Relaxed point defects in RbDyS2 (R-3m)

Each is one defect in a periodic cell, named by the atoms that it adds and removes. Nearby atoms may have rearranged, and its site needn't be the most stable one. Unless it was free, the lattice is the bulk crystal's, which may come from another functional.

S in place of one Dy atom (Dy11Rb12S25, charge +2, atomic moments summing to 0.6 μB), loosely relaxed in r2SCAN+rVV10:
48
Lattice="-8.071 2.3299 -7.6096 -2.0177 -8.1546 -7.6096 -10.0887 1.1649 7.6096" pbc="T T T"
Dy -10.113 -3.536 -11.444
S -10.088 -5.834 -9.965
S -12.081 -2.32 -9.953
S -6.066 -5.828 -9.936
S -8.066 -2.336 -9.947
Rb -2.052 -8.118 -7.606
Rb -12.1 -4.657 -7.626
Rb -16.142 -4.621 -7.618
Rb -8.1 -4.647 -7.613
Rb -4.055 -4.644 -7.599
Rb -10.102 -1.155 -7.631
Rb -6.059 -1.151 -7.582
S -4.109 -6.983 -5.277
S -18.173 -3.509 -5.285
S -14.123 -3.514 -5.285
S -6.064 -3.506 -5.282
S -12.12 0.003 -5.315
S -8.081 -0.025 -5.295
S -10.099 -3.463 -5.25
S -8.382 -6.946 -5.149
S -10.043 -6.403 -3.944
Dy -16.148 -2.353 -3.838
Dy -12.102 -2.369 -3.797
Dy -8.068 -2.362 -3.771
Dy -4.038 -2.316 -3.826
Dy -14.05 1.008 -3.823
Dy -6.061 1.146 -3.834
Dy -10.095 1.157 -3.816
Dy -14.16 -5.772 -3.75
Dy -6.03 -5.753 -3.712
S -8.076 -4.688 -2.376
S -6.022 -1.162 -2.352
S -1.979 -1.168 -2.377
S -12.15 2.32 -2.371
S -12.168 -4.633 -2.347
S -14.159 -1.153 -2.314
S -10.107 -1.162 -2.349
Rb -10.081 -3.543 -0.059
Rb -8.071 -0.07 -0.101
Rb -6.071 -3.516 -0.027
Rb -12.058 0.011 -0.029
Rb -4.045 -0.005 -0.04
S -12.102 -2.331 2.292
S -8.075 -2.325 2.343
S -14.068 1.172 2.303
S -9.762 1.213 2.475
Dy -10.168 -1.312 3.773
S -8.075 0.189 5.103
